Relaxed structures from a DFT study of these cases:
- N on Si's site with added H near the interface of SiO2 on Si(001)
- N on Si's site near the interface of SiO2 on Si(001)

They can include metastable forms and reference structures, such as a clean host or a free molecule. Learned potentials proposed many of the starting structures, and made any amorphous part.

A periodic cell (H7O86Si166, net moment 1 μB), relaxed in r2SCAN:
259
Lattice="12.1738 0 0 0 12.1738 0 -0.3008 0.1299 29.8115" pbc="T T T"
O 0.973 8.327 -0.002
O 5.978 6.071 0.098
Si 9.365 11.242 0.105
O 3.821 1.382 0.21
Si 2.469 8.95 0.401
Si 2.27 0.92 0.538
O 10.429 10.09 0.486
Si 4.491 5.55 0.635
Si 11.735 7.675 0.629
Si 7.124 10.557 0.63
Si 5.3 1.916 0.694
Si 11.916 3.906 0.731
Si 7.466 6.615 0.668
Si 9.567 3.284 0.893
O 9.872 0.311 0.993
Si 2.33 10.979 1.683
Si 3.528 7.341 1.819
Si 6.125 0.074 1.921
Si 1.124 2.43 1.947
Si 7.215 8.582 1.937
Si 10.918 9.425 1.927
Si 8.417 4.965 2.031
Si 12.11 5.866 1.979
Si 4.832 3.732 2.065
Si 9.666 1.389 2.211
Si 4.184 11.559 3.143
Si 5.332 8.007 3.24
Si 0.523 10.409 3.168
Si 2.931 3.133 3.309
Si 1.774 6.642 3.252
Si 9.053 9.084 3.339
Si 7.814 0.683 3.434
Si 11.589 1.767 3.44
Si 6.65 4.282 3.41
Si 10.251 5.554 3.378
Si 1.133 8.54 4.55
Si 3.553 1.215 4.561
Si 5.995 6.177 4.641
Si 4.76 9.805 4.627
Si 10.865 3.667 4.671
Si 2.381 4.919 4.706
Si 8.45 10.955 4.673
Si -0.04 12.101 4.725
Si 7.21 2.478 4.788
Si 9.664 7.33 4.771
Si 1.79 0.595 6.018
Si 5.336 1.833 6.022
Si 0.53 4.274 5.993
Si 4.207 5.526 6.043
Si 11.537 7.955 6.03
Si 2.94 9.156 5.972
Si 6.6 10.368 6.015
Si 9.067 3.068 6.081
Si 7.8 6.735 6.06
Si 10.27 11.546 6.05
Si 9.673 1.223 7.401
Si 1.145 2.447 7.351
Si 4.774 3.672 7.385
Si 8.411 4.9 7.412
Si 3.587 7.363 7.376
Si 7.212 8.561 7.413
Si 10.89 9.744 7.428
Si 2.365 10.959 7.384
Si 5.989 12.195 7.382
Si -0.042 6.032 7.475
H 0.448 4.72 8.346
Si 7.822 0.644 8.738
Si 11.493 1.874 8.741
Si 2.947 3.09 8.738
Si 6.591 4.272 8.766
Si 10.218 5.529 8.774
Si 1.793 6.769 8.776
Si 5.398 7.944 8.776
Si 9.044 9.154 8.779
Si 0.533 10.408 8.764
Si 4.174 11.579 8.753
Si -0.078 0.07 10.119
Si 3.557 1.257 10.093
Si 7.231 2.462 10.122
Si 10.881 3.703 10.114
Si 2.382 4.917 10.121
Si 5.987 6.096 10.142
Si 1.125 8.576 10.111
Si 4.787 9.772 10.124
Si 8.434 11.005 10.107
Si 9.624 7.323 10.152
Si 1.744 0.669 11.487
Si 5.387 1.85 11.452
Si 9.057 3.101 11.481
Si 0.564 4.29 11.469
Si 4.176 5.496 11.537
Si 7.809 6.684 11.525
Si 11.478 7.931 11.467
Si 2.954 9.148 11.46
Si 6.61 10.4 11.472
Si 10.258 11.633 11.461
Si 5.992 0.055 12.837
Si 9.675 1.298 12.835
Si -0.035 6.106 12.82
Si 7.182 8.554 12.804
Si 10.83 9.774 12.776
Si 2.332 10.972 12.781
Si 1.183 2.495 12.893
Si 4.811 3.64 12.864
Si 8.444 4.867 12.931
Si 3.533 7.352 12.867
Si 8.988 9.203 14.131
Si 0.498 10.331 14.099
Si 4.139 11.56 14.146
Si 7.825 0.75 14.174
Si 11.495 1.91 14.218
Si 10.355 5.517 14.197
Si 5.37 7.986 14.185
Si 3.048 3.018 14.294
Si 6.579 4.229 14.296
Si 1.734 6.703 14.262
Si 9.719 7.408 15.449
Si -0.101 12.162 15.427
Si 5.975 6.168 15.507
Si 8.365 11.069 15.45
Si 3.588 1.11 15.641
Si 10.924 3.717 15.647
Si 2.504 4.896 15.612
Si 1.049 8.553 15.571
Si 4.771 9.791 15.568
Si 7.153 2.396 15.764
Si 7.943 6.596 16.668
Si 10.278 11.448 16.732
Si 1.771 0.112 16.82
Si 2.826 9.363 16.836
Si 6.439 10.933 16.796
Si 8.893 3.559 16.902
Si 0.683 4.33 16.939
Si 11.249 8.471 16.901
Si 5.538 1.056 17.012
Si 4.302 5.578 17.032
O 8.294 5.069 17.149
O 10.733 9.968 17.27
O 2.317 10.831 17.341
O 0.4 5.792 17.603
H 4.79 4.355 17.738
H 10.034 0.163 17.9
O 7.845 7.629 17.928
O 1.255 0.778 18.215
O 1.041 3.366 18.21
O 3.062 8.432 18.181
O 6.886 10.166 18.193
O 9.243 3.107 18.44
O 11.348 7.854 18.412
Si 4.138 7.307 18.669
Si 7.026 8.681 18.831
Si 11.716 6.353 18.85
O 10.376 5.476 18.999
O 5.532 8.082 18.978
Si 1.583 2.104 19.06
Si 4.609 1.355 19.211
O 3.195 2.196 19.249
Si 9.675 4.157 19.608
O 4.335 12.027 19.809
O 3.71 6.723 20.148
O 5.62 2.149 20.202
O 0.432 6.33 20.18
O 7.829 8.816 20.223
O 8.4 4.646 20.443
O 0.791 1.99 20.468
O 10.766 3.429 20.515
H 2.139 11.009 20.583
O 6.064 5.722 20.801
O 10.592 0.88 21.14
O 8.002 1.479 21.073
H 2.411 7.968 21.111
O 8.718 11.152 21.126
Si 3.467 11.394 21.052
Si 11.539 2.205 21.198
Si 4.702 6.361 21.401
Si 6.555 2.037 21.517
Si 7.267 4.931 21.533
Si 8.124 9.706 21.543
Si 9.11 0.449 21.647
Si 0.544 6.935 21.67
O 4.213 10.102 21.68
O 1.724 8.03 21.783
O 6.732 3.523 22.133
O 11.322 7.642 22.056
O 3.348 0.355 22.204
O 5.07 7.706 22.206
O 3.999 5.249 22.335
O 6.727 9.832 22.335
O 9.203 9.041 22.523
O 5.867 1.075 22.636
O 0.778 5.664 22.644
Si 5.239 9.265 22.595
O 11.775 2.65 22.735
O 7.774 5.851 22.767
Si 4.34 1.137 23.207
O 3.902 2.686 23.167
O 9.964 4.573 23.204
Si 10.397 8.236 23.225
O 9.023 0.541 23.264
Si 3.874 4.231 23.588
Si 10.994 3.513 23.861
Si 8.952 5.655 23.862
O 9.741 7.039 24.109
Si 1.073 5.301 24.182
O 11.296 9.147 24.224
O 4.977 9.431 24.194
O 2.452 4.49 24.297
O 11.294 0.238 24.458
Si 9.844 0.935 24.59
O 4.248 0.452 24.679
O -0.099 4.327 24.747
O 5.042 4.506 24.683
O 10.089 2.522 24.759
O 1.143 6.666 25.028
O 1.696 11.995 24.958
O 4.804 7.048 25.128
O 8.381 5.113 25.264
Si 5.433 8.502 25.447
O 7.06 8.486 25.595
Si 0.22 12.159 25.602
Si 11.18 9.378 25.833
Si 3.087 12.276 25.755
O 9.059 0.437 25.889
Si 4.943 5.617 25.859
O 9.586 9.425 26.088
O -0.245 10.752 26.298
Si 1.118 7.375 26.477
O 2.261 8.521 26.5
O 0.313 1.319 26.561
O 11.863 8.135 26.637
Si 8.07 9.259 26.61
O 2.91 1.395 26.725
Si 7.746 5.07 26.741
O 3.313 11.004 26.722
O 3.671 5.253 26.767
O 6.277 5.741 26.753
O 7.448 10.744 26.807
O 4.819 8.97 26.877
O 7.457 3.545 27.177
Si 8.276 12.084 27.177
Si 3.325 9.479 27.25
Si 1.558 1.927 27.452
O 1.748 3.547 27.613
O 1.38 6.207 27.591
O 7.275 1.027 27.759
Si 2.473 5.005 27.811
O 8.731 5.868 27.757
O 8.17 8.466 28.014
O 9.325 11.707 28.349
Si 7.289 2.51 28.398
Si 8.739 7.148 28.786
O 3.021 9.387 28.84
O 1.275 1.207 28.88
H -0.159 4.273 29.133
O 5.895 2.607 29.235
H 6.034 10.463 29.201
O 8.564 2.798 29.343
O 3.158 5.152 29.275
O 10.269 7.421 29.318

A periodic cell (H7O86Si166, charge +1), relaxed in r2SCAN:
259
Lattice="12.1738 0 0 0 12.1738 0 -0.3008 0.1299 29.8115" pbc="T T T"
O 5.98 6.057 0.092
Si 9.374 11.241 0.095
O 3.821 1.38 0.21
Si 2.475 8.941 0.391
Si 2.27 0.917 0.526
O 10.431 10.076 0.46
Si 4.491 5.543 0.627
Si 11.742 7.665 0.614
Si 7.13 10.555 0.61
Si 5.3 1.916 0.687
Si 11.917 3.9 0.719
Si 7.469 6.605 0.652
Si 9.569 3.273 0.878
O 9.893 0.284 1.016
Si 2.335 10.974 1.665
Si 3.53 7.332 1.815
Si 6.13 0.07 1.905
Si 1.126 2.427 1.938
Si 7.209 8.575 1.911
Si 10.918 9.419 1.903
Si 8.422 4.956 2.02
Si 12.114 5.859 1.97
Si 4.831 3.729 2.063
Si 9.671 1.385 2.207
Si 0.526 10.404 3.143
Si 4.192 11.547 3.123
Si 1.774 6.633 3.248
Si 5.337 8.001 3.23
Si 2.927 3.135 3.305
Si 9.046 9.072 3.305
Si 7.813 0.682 3.422
Si 11.592 1.775 3.436
Si 6.653 4.278 3.401
Si 10.255 5.549 3.369
Si 3.574 1.209 4.532
Si 1.134 8.541 4.531
Si 6 6.172 4.633
Si 4.761 9.797 4.617
Si 8.436 10.936 4.636
Si 10.884 3.672 4.674
Si 2.374 4.913 4.715
Si 9.658 7.333 4.747
Si -0.037 12.096 4.698
Si 7.212 2.476 4.781
Si 1.813 0.573 5.975
Si 5.34 1.83 6.016
Si 0.519 4.304 6.031
Si 4.209 5.525 6.034
Si 11.528 7.96 6.005
Si 2.94 9.145 5.96
Si 6.601 10.362 6.003
Si 10.265 11.508 5.998
Si 9.078 3.077 6.066
Si 7.807 6.732 6.051
Si 9.627 1.175 7.328
Si 1.215 2.444 7.302
Si 4.78 3.674 7.376
Si 8.421 4.897 7.413
Si -0.057 6.134 7.389
Si 3.577 7.351 7.373
Si 7.206 8.556 7.406
Si 10.882 9.74 7.412
Si 2.375 10.952 7.374
Si 5.991 12.191 7.374
Si 11.603 1.543 8.511
Si 7.82 0.638 8.742
Si 2.97 3.07 8.749
Si 10.245 5.608 8.729
Si 1.765 6.725 8.746
Si 0.548 10.354 8.744
Si 4.18 11.567 8.748
Si 6.593 4.283 8.763
Si 5.391 7.942 8.769
Si 9.034 9.168 8.768
H 11.117 2.793 9.369
Si 3.574 1.239 10.095
Si 7.226 2.471 10.11
Si 2.381 4.902 10.107
Si 5.983 6.103 10.141
Si 1.134 8.532 10.105
Si 4.787 9.766 10.124
Si 8.427 11.005 10.11
Si 9.619 7.355 10.16
Si -0.047 12.155 10.152
Si 10.798 4.008 10.345
Si 1.763 0.67 11.494
Si 5.394 1.851 11.459
Si 8.996 3.12 11.54
Si 0.617 4.32 11.539
Si 4.169 5.502 11.533
Si 7.801 6.695 11.527
Si 11.479 7.946 11.472
Si 2.951 9.144 11.455
Si 6.605 10.403 11.476
Si 10.245 11.633 11.467
Si 5.995 0.056 12.842
Si 9.687 1.305 12.847
Si 7.18 8.563 12.811
Si 10.83 9.782 12.79
Si 2.334 10.966 12.787
Si 1.184 2.48 12.919
Si 4.806 3.646 12.863
Si -0.034 6.144 12.858
Si 3.529 7.356 12.871
Si 8.416 4.902 12.974
Si 8.987 9.208 14.14
Si 0.499 10.338 14.11
Si 7.825 0.756 14.178
Si 11.494 1.914 14.241
Si 10.351 5.525 14.22
Si 5.367 7.989 14.19
Si 4.14 11.562 14.151
Si 3.053 3.021 14.306
Si 6.555 4.239 14.32
Si 1.745 6.72 14.29
Si -0.101 12.163 15.442
Si 5.962 6.18 15.525
Si 9.716 7.418 15.465
Si 8.368 11.076 15.457
Si 3.592 1.111 15.648
Si 2.506 4.9 15.625
Si 1.047 8.567 15.591
Si 4.77 9.794 15.575
Si 10.923 3.724 15.665
Si 7.148 2.398 15.771
Si 7.937 6.601 16.679
Si 10.275 11.455 16.747
Si 1.774 0.123 16.831
Si 6.441 10.937 16.801
Si 8.887 3.561 16.912
Si 11.245 8.478 16.92
Si 2.828 9.373 16.852
Si 5.539 1.056 17.023
Si 0.684 4.34 16.954
O 8.286 5.071 17.144
Si 4.296 5.584 17.053
O 10.727 9.975 17.282
O 2.324 10.844 17.35
O 0.402 5.807 17.602
H 4.792 4.356 17.742
H 10.029 0.176 17.908
O 7.846 7.633 17.936
O 1.25 0.794 18.215
O 1.043 3.379 18.223
O 3.059 8.438 18.189
O 6.892 10.168 18.192
O 9.236 3.108 18.445
O 11.342 7.857 18.424
Si 4.134 7.316 18.687
Si 7.027 8.686 18.842
Si 11.715 6.354 18.86
O 10.379 5.469 18.987
O 5.531 8.091 18.974
Si 1.585 2.114 19.072
Si 4.607 1.357 19.224
O 3.198 2.203 19.246
Si 9.676 4.157 19.615
O 4.329 12.027 19.807
O 5.623 2.151 20.204
O 0.432 6.328 20.185
O 3.709 6.73 20.16
O 7.83 8.821 20.23
O 8.401 4.655 20.441
O 0.796 1.994 20.477
O 10.772 3.43 20.513
H 2.137 11.01 20.588
O 6.062 5.723 20.8
O 10.595 0.883 21.137
O 8.005 1.483 21.068
H 2.412 7.973 21.13
O 8.72 11.155 21.124
Si 3.466 11.393 21.058
Si 11.54 2.207 21.205
Si 4.705 6.362 21.412
Si 6.56 2.039 21.521
Si 7.268 4.936 21.534
Si 9.113 0.452 21.646
Si 8.127 9.713 21.55
Si 0.542 6.936 21.677
O 4.215 10.1 21.679
O 1.713 8.04 21.788
O 6.737 3.526 22.132
O 11.315 7.636 22.056
O 3.354 0.357 22.205
O 5.078 7.709 22.211
O 4.001 5.251 22.343
O 6.728 9.841 22.337
O 9.205 9.046 22.529
O 5.872 1.077 22.638
O 0.783 5.664 22.647
Si 5.242 9.27 22.599
O 11.774 2.652 22.74
O 7.776 5.858 22.764
Si 4.345 1.138 23.21
O 3.906 2.687 23.168
O 9.965 4.576 23.202
Si 10.397 8.236 23.229
O 9.023 0.547 23.261
Si 3.875 4.23 23.594
Si 10.992 3.517 23.865
Si 8.953 5.658 23.86
O 9.739 7.042 24.114
Si 1.075 5.3 24.186
O 11.303 9.145 24.225
O 4.979 9.435 24.197
O 2.452 4.488 24.303
O 11.291 0.238 24.458
Si 9.842 0.939 24.588
O 4.253 0.452 24.681
O 5.043 4.505 24.689
O 10.088 2.526 24.762
O -0.1 4.33 24.751
O 1.146 6.665 25.032
O 1.699 11.997 24.956
O 4.809 7.049 25.13
O 8.378 5.109 25.257
Si 5.438 8.504 25.447
O 7.066 8.486 25.593
Si 0.221 12.16 25.598
Si 11.187 9.38 25.833
Si 3.089 12.276 25.754
O 9.05 0.441 25.883
Si 4.946 5.619 25.862
O 9.592 9.429 26.09
O -0.24 10.754 26.298
Si 1.12 7.377 26.479
O 2.265 8.521 26.502
O 0.313 1.321 26.557
O 11.867 8.138 26.642
Si 8.077 9.257 26.607
O 2.912 1.395 26.726
Si 7.747 5.064 26.734
O 3.313 11.006 26.725
O 3.675 5.259 26.773
O 6.28 5.739 26.758
O 7.454 10.739 26.817
O 4.827 8.972 26.878
O 7.459 3.54 27.173
Si 3.331 9.479 27.246
Si 8.273 12.087 27.172
Si 1.557 1.929 27.444
O 1.746 3.55 27.61
O 1.381 6.21 27.596
O 7.261 1.02 27.757
Si 2.472 5.006 27.807
O 8.739 5.855 27.751
O 8.178 8.459 28.011
O 9.329 11.732 28.348
Si 7.284 2.505 28.389
Si 8.747 7.138 28.772
O 3.033 9.381 28.84
O 1.272 1.212 28.876
H -0.153 4.269 29.123
O 5.895 2.612 29.236
H 6.034 10.472 29.184
O 8.562 2.779 29.338
O 3.152 5.144 29.278
O 10.276 7.404 29.312
O 0.68 8.447 29.805

A periodic cell (H7O86Si166, charge +1), relaxed in r2SCAN:
259
Lattice="12.1738 0 0 0 12.1738 0 -0.3008 0.1299 29.8115" pbc="T T T"
O 5.985 6.073 0.099
Si 9.379 11.252 0.097
O 3.824 1.389 0.209
Si 2.475 8.953 0.395
Si 2.272 0.927 0.528
O 10.428 10.084 0.468
Si 4.495 5.555 0.629
Si 11.741 7.678 0.62
Si 7.132 10.57 0.614
Si 5.303 1.926 0.685
Si 11.922 3.912 0.719
Si 7.475 6.62 0.658
Si 9.575 3.285 0.879
O 9.908 0.301 1.004
Si 2.333 10.986 1.671
Si 3.532 7.345 1.815
Si 6.13 0.084 1.908
Si 1.129 2.439 1.939
Si 7.219 8.594 1.919
Si 10.92 9.432 1.913
Si 8.43 4.968 2.021
Si 12.116 5.87 1.973
Si 4.836 3.739 2.061
Si 9.682 1.394 2.202
Si 4.188 11.568 3.127
Si 1.778 6.646 3.247
Si 5.341 8.016 3.226
Si 0.525 10.422 3.153
Si 2.933 3.144 3.303
Si 9.052 9.096 3.322
Si 7.825 0.687 3.415
Si 11.597 1.787 3.439
Si 6.661 4.286 3.395
Si 10.261 5.558 3.374
Si 3.556 1.223 4.549
Si 1.133 8.553 4.531
Si 6.012 6.185 4.623
Si 4.77 9.816 4.608
Si 10.886 3.682 4.681
Si 2.378 4.923 4.708
Si 9.663 7.345 4.75
Si 8.455 10.965 4.66
Si -0.038 12.114 4.714
Si 7.231 2.482 4.766
Si 2.944 9.18 5.943
Si 1.789 0.613 6.011
Si 5.36 1.823 5.988
Si 0.533 4.311 6.029
Si 4.219 5.537 6.015
Si 11.53 7.975 6.012
Si 6.606 10.372 6.001
Si 10.272 11.56 6.04
Si 9.079 3.074 6.071
Si 7.812 6.739 6.051
Si 4.828 3.677 7.332
Si 3.603 7.385 7.336
Si 9.677 1.231 7.393
Si 1.143 2.465 7.357
Si 8.443 4.906 7.404
Si -0.069 6.13 7.379
Si 7.217 8.565 7.4
Si 10.885 9.758 7.413
Si 2.365 10.971 7.375
Si 5.995 12.196 7.371
Si 7.828 0.636 8.73
Si 11.502 1.851 8.746
Si 3.015 3.039 8.672
Si 1.767 6.795 8.686
Si 4.178 11.576 8.742
Si 6.615 4.273 8.753
Si 10.274 5.534 8.752
Si 5.4 7.952 8.761
Si 9.048 9.152 8.768
Si 0.535 10.398 8.751
Si 2.669 5.001 9.895
Si -0.084 0.046 10.121
Si 3.562 1.242 10.099
Si 7.206 2.446 10.109
Si 10.804 3.663 10.098
Si 6.009 6.104 10.122
Si 9.633 7.312 10.135
Si 1.132 8.563 10.101
Si 4.79 9.772 10.118
Si 8.432 10.997 10.103
H 1.356 4.446 10.585
Si 2.954 9.149 11.448
Si 1.736 0.653 11.478
Si 5.382 1.835 11.456
Si 9.003 3.082 11.49
Si 7.821 6.685 11.52
Si 11.473 7.939 11.45
Si 6.61 10.396 11.469
Si 10.251 11.622 11.463
Si 4.221 5.515 11.567
Si 0.271 4.178 11.704
Si 9.664 1.285 12.837
Si 7.182 8.551 12.801
Si 10.826 9.768 12.781
Si 2.329 10.964 12.784
Si 5.989 12.216 12.842
Si 4.805 3.62 12.866
Si 8.428 4.865 12.933
Si -0.057 6.157 12.865
Si 3.524 7.368 12.873
Si 1.182 2.42 12.961
Si 8.984 9.195 14.135
Si 0.493 10.324 14.104
Si 4.136 11.551 14.149
Si 7.817 0.742 14.18
Si 10.328 5.508 14.223
Si 5.37 7.981 14.188
Si 11.462 1.88 14.258
Si 3.052 3.014 14.319
Si 6.567 4.225 14.305
Si 1.744 6.699 14.284
Si 5.962 6.164 15.513
Si 9.703 7.405 15.465
Si 8.36 11.061 15.454
Si -0.112 12.135 15.454
Si 2.503 4.89 15.632
Si 1.04 8.551 15.583
Si 4.766 9.783 15.573
Si 3.589 1.096 15.651
Si 10.915 3.709 15.667
Si 7.143 2.387 15.768
Si 7.927 6.589 16.68
Si 1.769 0.106 16.834
Si 2.824 9.353 16.845
Si 6.435 10.927 16.802
Si 10.262 11.432 16.754
Si 8.877 3.55 16.915
Si 11.239 8.459 16.918
Si 5.536 1.048 17.024
Si 0.677 4.325 16.953
Si 4.301 5.573 17.05
O 8.274 5.059 17.147
O 10.712 9.95 17.284
O 2.319 10.824 17.344
O 0.401 5.79 17.605
H 4.793 4.34 17.735
H 10.017 0.151 17.917
O 7.835 7.621 17.936
O 1.255 0.774 18.223
O 1.036 3.356 18.215
O 3.053 8.418 18.183
O 6.887 10.16 18.192
O 9.225 3.096 18.447
O 11.344 7.841 18.422
Si 4.133 7.304 18.686
Si 7.022 8.678 18.843
Si 11.712 6.338 18.861
O 10.374 5.456 18.979
O 5.525 8.086 18.977
Si 1.584 2.1 19.073
Si 4.606 1.353 19.226
O 3.196 2.198 19.245
Si 9.67 4.147 19.614
O 4.326 12.023 19.808
O 5.623 2.147 20.203
O 0.423 6.312 20.188
O 3.707 6.719 20.158
O 7.829 8.815 20.228
O 8.399 4.65 20.443
O 0.795 1.986 20.478
O 10.77 3.421 20.508
H 2.134 11.01 20.591
O 6.062 5.721 20.801
O 10.594 0.877 21.139
O 8.006 1.483 21.07
H 2.411 7.963 21.12
O 8.713 11.154 21.119
Si 3.463 11.391 21.06
Si 11.539 2.201 21.206
Si 4.704 6.358 21.413
Si 6.559 2.037 21.521
Si 7.266 4.934 21.536
Si 8.124 9.71 21.548
Si 9.11 0.448 21.647
Si 0.539 6.932 21.677
O 4.212 10.099 21.679
O 1.709 8.038 21.774
O 6.733 3.525 22.133
O 11.314 7.636 22.055
O 3.353 0.357 22.206
O 5.071 7.707 22.208
O 4 5.248 22.345
O 6.726 9.835 22.335
O 9.207 9.049 22.525
O 5.871 1.074 22.637
Si 5.239 9.267 22.599
O 11.773 2.654 22.738
O 0.784 5.665 22.651
O 7.775 5.857 22.765
Si 4.345 1.137 23.212
O 3.907 2.686 23.17
O 9.966 4.581 23.201
Si 10.398 8.239 23.228
O 9.021 0.54 23.261
Si 3.875 4.229 23.598
Si 10.991 3.519 23.864
Si 8.953 5.661 23.86
O 9.737 7.046 24.112
Si 1.075 5.3 24.19
O 11.304 9.147 24.223
O 4.977 9.434 24.196
O 2.451 4.486 24.306
O 11.293 0.244 24.458
Si 9.841 0.939 24.587
O 4.253 0.451 24.682
O 5.044 4.506 24.691
O 10.082 2.528 24.755
O -0.102 4.329 24.752
O 1.146 6.665 25.035
O 1.699 12.002 24.956
O 4.812 7.051 25.129
O 8.381 5.115 25.26
Si 5.438 8.506 25.448
O 7.065 8.491 25.594
Si 0.221 12.165 25.599
Si 11.186 9.383 25.831
Si 3.089 12.28 25.755
O 9.052 0.444 25.885
Si 4.947 5.621 25.863
O 9.591 9.434 26.084
O -0.24 10.758 26.296
Si 1.12 7.38 26.481
O 2.264 8.524 26.504
O 0.314 1.326 26.558
O 11.866 8.142 26.64
Si 8.077 9.263 26.606
O 2.913 1.4 26.726
Si 7.749 5.071 26.737
O 3.313 11.009 26.725
O 3.674 5.265 26.772
O 6.281 5.742 26.759
O 7.453 10.746 26.815
O 4.825 8.975 26.878
O 7.464 3.546 27.172
Si 3.33 9.483 27.248
Si 8.275 12.091 27.174
Si 1.558 1.934 27.446
O 1.749 3.554 27.612
O 1.381 6.214 27.599
O 7.267 1.026 27.76
Si 2.474 5.012 27.81
O 8.739 5.865 27.754
O 8.18 8.467 28.01
O 9.332 11.729 28.346
Si 7.289 2.512 28.391
Si 8.748 7.148 28.775
O 3.032 9.389 28.841
O 1.274 1.217 28.877
H -0.147 4.283 29.124
O 5.897 2.621 29.233
H 6.04 10.48 29.187
O 8.565 2.791 29.34
O 3.159 5.154 29.278
O 10.277 7.417 29.316
O 0.679 8.46 29.808
